Relaxed structures: P63/mmc LiNbO2(0001) on P-3m1 MgBe2N2(0001)

2 cells of LiNbO2(0001) on 2 of MgBe2N2(0001), with [2-1-10] along [11-20]; the film is strained by +1.4% and +1.4% in the plane and −0.4% along its normal. The learned potential PET-MAD placed the film on the substrate, for up to three pairs of terminations. DFT then relaxed up to 6 Å on each side of the interface, with the rest of the substrate held and the rest of the film rigid, and the same atoms of each slab alone.

The interface (16 Be, 8 Li, 8 Mg, 16 N, 8 Nb and 16 O atoms), relaxed in r2SCAN+rVV10:
72
Lattice="2.9372 0 0 0 5.0874 0 0 0 53.76" pbc="T T F"
Be 1.471 0.849 7.034
Be 0.003 3.392 7.034
N 0.002 1.696 7.381
N 1.471 4.24 7.381
Mg 0.005 0.002 8.828
Mg 1.474 2.545 8.828
N 1.473 0.849 10.23
N 0.004 3.393 10.23
Be 0.003 1.697 10.702
Be 1.471 4.241 10.702
Be 1.469 0.848 11.993
Be 0 3.392 11.993
N 0 1.696 12.473
N 1.469 4.239 12.473
Mg 0 0 13.869
Mg 1.469 2.544 13.869
N 1.469 0.848 15.266
N 0 3.392 15.266
Be 0 1.696 15.745
Be 1.469 4.239 15.745
Be 1.469 0.848 17.046
Be 0 3.392 17.046
N 0 1.696 17.526
N 1.469 4.239 17.526
Mg 0 0 18.922
Mg 1.469 2.544 18.922
N 1.469 0.848 20.319
N 0 3.392 20.319
Be 0 1.696 20.799
Be 1.469 4.239 20.799
Be 1.469 0.839 22.087
Be 0 3.4 22.097
N 0 1.694 22.572
N 1.469 4.242 22.57
Mg 0 0.032 23.986
Mg 1.469 2.513 23.959
N 0 3.414 25.367
N 1.469 0.833 25.465
Be 1.469 4.156 25.727
Be 2.937 1.813 25.933
Li 0.001 5.083 26.923
O 0 1.687 27.846
O 1.469 4.256 27.856
Nb 0 3.383 29.149
Nb 1.469 0.86 29.17
O 0 1.706 30.476
O 1.469 4.234 30.469
Li 1.471 2.552 31.738
Li 0.002 5.079 31.738
O 1.469 0.849 33.005
O 0 3.393 33.005
Nb 0.001 1.698 34.322
Nb 1.47 4.241 34.322
O 1.47 0.852 35.639
O 0.001 3.395 35.639
Li 0.002 0.003 36.904
Li 1.471 2.547 36.904
O 0.004 1.699 38.172
O 1.472 4.243 38.172
Nb 1.472 0.851 39.487
Nb 0.003 3.394 39.487
O 0.003 1.697 40.802
O 1.472 4.241 40.802
Li 1.479 2.556 42.063
Li 0.006 5.079 42.071
O 1.468 0.83 43.297
O 0 3.41 43.334
Nb 0.001 1.684 44.6
Nb 1.469 4.258 44.666
O 1.469 0.88 45.905
O 0.001 3.36 45.982
Li 1.47 2.495 46.804

The strained slab of P63/mmc LiNbO2(0001) alone (8 Li, 8 Nb and 16 O atoms), relaxed in r2SCAN+rVV10:
32
Lattice="2.9372 0 0 0 5.0874 0 0 0 33.6" pbc="T T F"
Li 0 0.035 6.844
O 1.469 4.29 7.699
O 0 1.661 7.776
Nb 0 3.38 9.017
Nb 1.469 0.861 9.074
O 1.469 4.227 10.346
O 0 1.712 10.374
Li 1.469 2.556 11.623
Li 0.001 5.078 11.627
O 1.469 0.849 12.9
O 0 3.393 12.9
Nb 0.001 1.698 14.217
Nb 1.47 4.241 14.217
O 1.47 0.852 15.534
O 0.001 3.395 15.534
Li 0.002 0.003 16.799
Li 1.471 2.547 16.799
O 0.004 1.699 18.067
O 1.472 4.243 18.067
Nb 1.472 0.85 19.382
Nb 0.003 3.394 19.382
O 0.003 1.697 20.697
O 1.472 4.241 20.697
Li 1.479 2.556 21.958
Li 0.006 5.079 21.965
O 1.468 0.83 23.192
O 0 3.41 23.229
Nb 0.001 1.684 24.495
Nb 1.469 4.258 24.561
O 1.469 0.88 25.799
O 0.001 3.36 25.877
Li 1.47 2.495 26.699
